Relaxed surfaces of Cu3SbTe4 (I-42m)

Miller indices refer to the conventional cell with roughly a = 6.1 Å, c = 12.1 Å. A slab's termination, or an adsorbate's site, needn't be the most stable one. Unless it was free, the lattice is the bulk crystal's, which may come from another functional.

A (112) slab with H added as an adsorbate (9 Cu, 1 H, 3 Sb and 12 Te atoms), relaxed in RPBE with the first 12 atoms held:
25
Lattice="7.5834 0 0 0 8.7923 0 0 0 22.4164" pbc="T T F"
Sb 7.469 0 5.552
Cu 3.682 2.177 6.378
Te 2.456 4.396 6.428
Cu 7.5 4.396 6.415
Cu 3.682 6.615 6.378
Te 2.454 0 6.827
Te 6.184 2.239 6.839
Te 6.184 6.553 6.839
Cu 2.486 0 9.472
Cu 6.278 2.198 9.472
Sb 2.486 4.396 9.472
Cu 6.278 6.594 9.472
Te 5.016 0 10.157
Te 5.198 4.396 10.416
Te 1.13 2.037 10.461
Te 1.13 6.755 10.461
Sb 5.027 0 13.054
Cu 1.306 2.168 13.099
Cu 4.948 4.396 13.062
Cu 1.306 6.625 13.099
Te 7.569 4.396 13.683
Te 0.153 0 13.962
Te 3.713 2.312 14.088
Te 3.713 6.48 14.088
H 7.499 4.396 15.366

A (112) slab with H added as an adsorbate (9 Cu, 1 H, 3 Sb and 12 Te atoms), relaxed in RPBE with the first 12 atoms held:
25
Lattice="7.5834 0 0 0 8.7923 0 0 0 22.4164" pbc="T T F"
Sb 7.469 0 5.552
Cu 3.682 2.177 6.378
Te 2.456 4.396 6.428
Cu 7.5 4.396 6.415
Cu 3.682 6.615 6.378
Te 2.454 0 6.827
Te 6.184 2.239 6.839
Te 6.184 6.553 6.839
Cu 2.486 0 9.472
Cu 6.278 2.198 9.472
Sb 2.486 4.396 9.472
Cu 6.278 6.594 9.472
Te 5.019 0 10.16
Te 1.12 2.017 10.399
Te 5.206 4.402 10.46
Te 1.13 6.745 10.453
Cu 1.483 1.882 12.945
Sb 4.988 0.011 13.054
H 0.511 3.425 13.055
Cu 4.947 4.497 13.1
Cu 1.176 6.64 13.103
Te 0.08 0.018 14.027
Te 3.742 2.335 14.085
Te 7.394 4.651 14.075
Te 3.604 6.522 14.063

A (112) slab with CO added as an adsorbate (1 C, 9 Cu, 1 O, 3 Sb and 12 Te atoms), relaxed in RPBE with the first 12 atoms held:
26
Lattice="7.5834 0 0 0 8.7923 0 0 0 22.4164" pbc="T T F"
Te 3.652 2.324 5.886
Te 3.652 6.469 5.886
Te 0.118 0 5.989
Te 7.522 4.396 6.262
Cu 1.203 2.226 6.848
Cu 4.991 4.396 6.839
Cu 1.203 6.567 6.848
Sb 4.983 0 6.879
Te 1.12 2.025 9.472
Te 5.228 4.396 9.484
Te 1.12 6.767 9.472
Te 5.027 0 9.766
Cu 2.471 0.002 10.411
Cu 6.291 2.2 10.426
Cu 6.298 6.591 10.437
Sb 2.497 4.394 10.504
Te 2.486 0.129 13.06
Te 6.127 2.241 13.06
Te 6.194 6.564 13.072
Cu 7.51 4.378 13.442
Te 2.484 4.422 13.475
Cu 3.658 6.696 13.475
Cu 3.737 2.185 14.23
Sb 7.498 0.032 14.327
C 3.766 2.064 16.084
O 3.791 1.999 17.233

A (112) slab with CO added as an adsorbate (1 C, 9 Cu, 1 O, 3 Sb and 12 Te atoms), relaxed in RPBE with the first 12 atoms held:
26
Lattice="7.5834 0 0 0 8.7923 0 0 0 22.4164" pbc="T T F"
Sb 7.469 0 5.552
Cu 3.682 2.177 6.378
Te 2.456 4.396 6.428
Cu 7.5 4.396 6.415
Cu 3.682 6.615 6.378
Te 2.454 0 6.827
Te 6.184 2.239 6.839
Te 6.184 6.553 6.839
Cu 2.486 0 9.472
Cu 6.278 2.198 9.472
Sb 2.486 4.396 9.472
Cu 6.278 6.594 9.472
Te 4.999 0 10.161
Te 1.127 2.022 10.373
Te 1.127 6.77 10.373
Te 5.402 4.396 10.64
Cu 0.942 2.19 13.009
Cu 0.943 6.602 13.009
Sb 4.706 0 13.09
Te 7.051 4.396 13.162
Te 7.404 0 13.976
Te 3.281 2.23 14.192
Te 3.281 6.562 14.193
Cu 4.867 4.396 14.594
C 5.166 4.395 16.451
O 5.364 4.395 17.581

A (112) slab (9 Cu, 3 Sb and 12 Te atoms), relaxed in RPBE with the first 12 atoms held:
24
Lattice="7.5834 0 0 0 8.7923 0 0 0 22.4164" pbc="T T F"
Te 3.652 2.324 5.886
Te 3.652 6.469 5.886
Te 0.118 0 5.989
Te 7.522 4.396 6.262
Cu 1.203 2.226 6.848
Cu 4.991 4.396 6.839
Cu 1.203 6.567 6.848
Sb 4.983 0 6.879
Te 1.12 2.025 9.472
Te 5.228 4.396 9.484
Te 1.12 6.767 9.472
Te 5.027 0 9.766
Cu 2.467 0.001 10.403
Cu 6.296 2.201 10.421
Cu 6.296 6.591 10.422
Sb 2.491 4.397 10.543
Te 2.444 0.01 13.058
Te 6.178 2.246 13.057
Te 6.177 6.559 13.06
Cu 7.495 4.402 13.521
Cu 3.674 6.627 13.548
Cu 3.68 2.18 13.557
Te 2.447 4.402 13.609
Sb 7.467 0.008 14.345
